Relaxed structures: Fm-3m SrSe(100) on R-3c AlF3(01-12)

5 cells of SrSe(100) on 4 of AlF3(01-12), with [031] along [2-1-10]; the film is strained by +1.1% and −3.0% in the plane and +0.5% along its normal. The learned potential PET-MAD placed the film on the substrate, for up to three pairs of terminations. DFT then relaxed up to 6 Å on each side of the interface, with the rest of the substrate held and the rest of the film rigid, and the same atoms of each slab alone.

The interface (48 Al, 144 F, 30 Se and 30 Sr atoms), relaxed in r2SCAN+rVV10:
252
Lattice="9.5902 0 0 0 9.9938 0 0 0 53.76" pbc="T T F"
F 4.311 1.122 7.407
F 9.107 1.122 7.407
F 4.311 6.119 7.407
F 9.107 6.119 7.407
F 1.105 4.502 8.733
F 5.901 4.502 8.733
F 1.105 9.499 8.733
F 5.901 9.499 8.733
F 1.519 2.048 8.788
F 6.314 2.048 8.788
F 1.519 7.045 8.788
F 6.314 7.045 8.788
Al 0.034 0.986 8.988
Al 4.83 0.986 8.988
Al 0.034 5.983 8.988
Al 4.83 5.983 8.988
Al 2.393 3.463 9.337
Al 7.189 3.463 9.337
Al 2.393 8.46 9.337
Al 7.189 8.46 9.337
F 3.85 2.482 9.499
F 8.645 2.482 9.499
F 3.426 4.879 9.45
F 8.221 4.879 9.45
F 3.85 7.479 9.499
F 8.645 7.479 9.499
F 3.426 9.876 9.45
F 8.221 9.876 9.45
F 0.468 0.884 10.842
F 5.263 0.884 10.842
F 0.468 5.881 10.842
F 5.263 5.881 10.842
F 1.852 3.39 10.981
F 6.647 3.39 10.981
F 1.852 8.387 10.981
F 6.647 8.387 10.981
F 3.352 1.811 12.283
F 8.147 1.811 12.283
F 3.835 4.304 12.28
F 8.63 4.304 12.28
F 3.352 6.808 12.283
F 8.147 6.808 12.283
F 3.835 9.301 12.28
F 8.63 9.301 12.28
Al 0.007 0.793 12.602
Al 4.803 0.793 12.602
Al 0.007 5.79 12.602
Al 4.803 5.79 12.602
Al 2.402 3.288 12.681
Al 7.197 3.288 12.681
Al 2.402 8.285 12.681
Al 7.197 8.285 12.681
F 0.957 2.273 12.999
F 5.752 2.273 12.999
F 1.441 4.771 12.999
F 6.236 4.771 12.999
F 0.957 7.27 12.999
F 5.752 7.27 12.999
F 1.441 9.768 12.999
F 6.236 9.768 12.999
F 4.311 0.692 14.378
F 9.106 0.692 14.378
F 2.882 3.191 14.378
F 7.677 3.191 14.378
F 4.311 5.689 14.378
F 9.106 5.689 14.378
F 2.882 8.187 14.378
F 7.677 8.187 14.378
F 1.441 1.61 15.757
F 6.236 1.61 15.757
F 0.957 4.108 15.757
F 5.752 4.108 15.757
F 1.441 6.607 15.757
F 6.236 6.607 15.757
F 0.957 9.105 15.757
F 5.752 9.105 15.757
Al 0 0.593 16.107
Al 4.795 0.593 16.107
Al 2.398 3.092 16.107
Al 7.193 3.092 16.107
Al 0 5.59 16.107
Al 4.795 5.59 16.107
Al 2.398 8.088 16.107
Al 7.193 8.088 16.107
F 3.839 2.075 16.456
F 8.634 2.075 16.456
F 3.354 4.573 16.456
F 8.149 4.573 16.456
F 3.839 7.072 16.456
F 8.634 7.072 16.456
F 3.354 9.57 16.456
F 8.149 9.57 16.456
F 0.484 0.494 17.835
F 5.28 0.494 17.835
F 1.913 2.993 17.835
F 6.708 2.993 17.835
F 0.484 5.491 17.835
F 5.28 5.491 17.835
F 1.913 7.99 17.835
F 6.708 7.99 17.835
F 3.354 1.412 19.215
F 8.149 1.412 19.215
F 3.839 3.911 19.215
F 8.634 3.911 19.215
F 3.354 6.409 19.215
F 8.149 6.409 19.215
F 3.839 8.908 19.215
F 8.634 8.908 19.215
Al 0 0.395 19.564
Al 4.795 0.395 19.564
Al 2.398 2.894 19.564
Al 7.193 2.894 19.564
Al 0 5.392 19.564
Al 4.795 5.392 19.564
Al 2.398 7.891 19.564
Al 7.193 7.891 19.564
F 0.957 1.877 19.913
F 5.752 1.877 19.913
F 1.441 4.376 19.913
F 6.236 4.376 19.913
F 0.957 6.874 19.913
F 5.752 6.874 19.913
F 1.441 9.373 19.913
F 6.236 9.373 19.913
F 4.311 0.297 21.292
F 9.106 0.297 21.292
F 2.882 2.795 21.292
F 7.677 2.795 21.292
F 4.311 5.294 21.292
F 9.106 5.294 21.292
F 2.882 7.792 21.292
F 7.677 7.792 21.292
F 6.253 6.216 22.639
F 1.463 1.216 22.655
F 6.262 1.205 22.668
F 0.968 3.719 22.715
F 5.748 3.677 22.671
F 0.974 8.704 22.664
F 5.758 8.694 22.67
F 1.452 6.21 22.752
Al 0.016 0.196 22.978
Al 4.812 0.196 22.972
Al 2.412 2.7 23.04
Al 4.819 5.192 22.975
Al 7.205 2.688 23.054
Al 9.586 5.192 23.097
Al 2.413 7.691 23.054
Al 7.202 7.69 23.051
F 3.872 1.678 23.365
F 8.658 1.675 23.38
F 3.389 4.179 23.385
F 8.119 4.179 23.365
F 3.871 6.677 23.367
F 8.637 6.694 23.379
F 3.384 9.18 23.38
F 8.158 9.186 23.378
F 0.554 0.11 24.68
F 5.361 0.079 24.677
F 5.388 5.089 24.668
F 1.997 2.55 24.781
F 6.766 2.555 24.835
F 0.353 5.088 24.828
F 6.706 7.572 24.811
F 2.006 7.701 24.813
F 3.4 6.02 25.988
F 8.603 8.573 26.005
F 3.382 1.015 26.136
Al 4.831 0.036 26.31
F 8.613 3.538 26.316
F 3.834 3.595 26.322
Al 4.83 5.062 26.301
F 3.785 8.62 26.344
Al 0.013 9.976 26.321
F 8.131 0.977 26.387
F 8.105 5.983 26.369
Al 2.371 2.491 26.569
Al 2.391 7.465 26.605
Al 7.211 7.515 26.615
Al 7.166 2.538 26.652
F 1.471 3.996 26.737
F 0.917 6.526 26.746
F 0.867 1.433 26.779
F 6.139 4.051 26.845
Al 9.585 4.998 26.794
F 5.673 1.456 26.89
F 5.703 6.475 26.92
F 6.127 8.993 26.887
F 1.307 8.959 26.97
F 2.623 2.217 28.221
F 2.981 7.026 28.151
F 7.89 7.76 28.162
F 7.409 2.612 28.319
Se 0.139 4.926 29.325
Sr 1.365 1.893 30.369
Sr 3.143 5.995 30.42
Sr 8.863 7.877 30.417
Sr 7.036 3.802 30.45
Se 8.067 0.792 30.628
Se 5.993 6.849 30.603
Se 2.216 8.971 30.562
Se 4.198 2.981 30.659
Sr 5.141 9.899 30.727
Se 1.293 1.952 33.62
Se 7.099 3.876 33.639
Se 3.143 5.902 33.624
Sr 6.063 6.852 33.645
Se 8.964 7.809 33.63
Sr 2.221 8.91 33.636
Sr 8.04 0.86 33.659
Sr 4.182 2.924 33.67
Se 5.128 9.885 33.734
Sr 0.33 4.879 33.806
Se 8.015 0.881 36.801
Sr 1.302 1.88 36.801
Se 4.179 2.88 36.801
Sr 7.056 3.879 36.801
Se 0.343 4.879 36.801
Sr 3.22 5.878 36.801
Se 6.097 6.877 36.801
Sr 8.974 7.877 36.801
Se 2.261 8.876 36.801
Sr 5.138 9.876 36.801
Sr 8.015 0.881 39.943
Se 1.302 1.88 39.943
Sr 4.179 2.88 39.943
Se 7.056 3.879 39.943
Sr 0.343 4.879 39.943
Se 3.22 5.878 39.943
Sr 6.097 6.877 39.943
Se 8.974 7.877 39.943
Sr 2.261 8.876 39.943
Se 5.138 9.876 39.943
Se 8.018 0.881 43.061
Sr 1.307 1.877 43.086
Se 4.182 2.879 43.061
Sr 7.061 3.876 43.086
Se 0.346 4.878 43.061
Sr 3.225 5.875 43.086
Se 6.1 6.877 43.061
Sr 8.979 7.873 43.086
Se 2.264 8.876 43.061
Sr 5.143 9.872 43.086
Sr 8.019 0.881 46.131
Sr 4.183 2.879 46.131
Sr 0.347 4.878 46.131
Sr 6.101 6.877 46.131
Sr 2.265 8.876 46.131
Se 1.306 1.88 46.217
Se 7.06 3.878 46.217
Se 3.224 5.877 46.217
Se 8.978 7.876 46.217
Se 5.142 9.875 46.217

The strained slab of Fm-3m SrSe(100) alone (30 Se and 30 Sr atoms), relaxed in r2SCAN+rVV10:
60
Lattice="9.5902 0 0 0 9.9938 0 0 0 28.8" pbc="T T F"
Se 8.198 0.798 6.556
Sr 1.485 1.797 6.64
Se 4.362 2.797 6.556
Sr 7.239 3.796 6.64
Se 0.526 4.796 6.556
Sr 3.403 5.795 6.64
Se 6.28 6.794 6.556
Sr 9.158 7.793 6.64
Se 2.444 8.793 6.556
Sr 5.321 9.792 6.64
Sr 8.198 0.798 9.685
Se 1.484 1.798 9.711
Sr 4.362 2.797 9.685
Se 7.239 3.797 9.711
Sr 0.526 4.796 9.685
Se 3.402 5.796 9.711
Sr 6.28 6.795 9.685
Se 9.156 7.795 9.711
Sr 2.444 8.793 9.685
Se 5.32 9.793 9.711
Se 8.199 0.796 12.828
Sr 1.486 1.795 12.828
Se 4.363 2.795 12.828
Sr 7.24 3.794 12.828
Se 0.527 4.794 12.828
Sr 3.404 5.793 12.828
Se 6.281 6.792 12.828
Sr 9.158 7.792 12.828
Se 2.445 8.791 12.828
Sr 5.322 9.79 12.828
Sr 8.199 0.796 15.97
Se 1.486 1.795 15.97
Sr 4.363 2.795 15.97
Se 7.24 3.794 15.97
Sr 0.527 4.794 15.97
Se 3.404 5.793 15.97
Sr 6.281 6.792 15.97
Se 9.158 7.792 15.97
Sr 2.445 8.791 15.97
Se 5.322 9.79 15.97
Se 8.202 0.796 19.087
Sr 1.491 1.792 19.113
Se 4.366 2.794 19.087
Sr 7.246 3.791 19.113
Se 0.53 4.793 19.087
Sr 3.409 5.79 19.113
Se 6.284 6.792 19.087
Sr 9.164 7.788 19.113
Se 2.448 8.791 19.087
Sr 5.327 9.787 19.113
Sr 8.203 0.796 22.158
Se 1.49 1.795 22.244
Sr 4.367 2.794 22.158
Se 7.244 3.793 22.244
Sr 0.531 4.793 22.158
Se 3.408 5.792 22.244
Sr 6.285 6.792 22.158
Se 9.162 7.791 22.244
Sr 2.449 8.791 22.158
Se 5.326 9.79 22.244
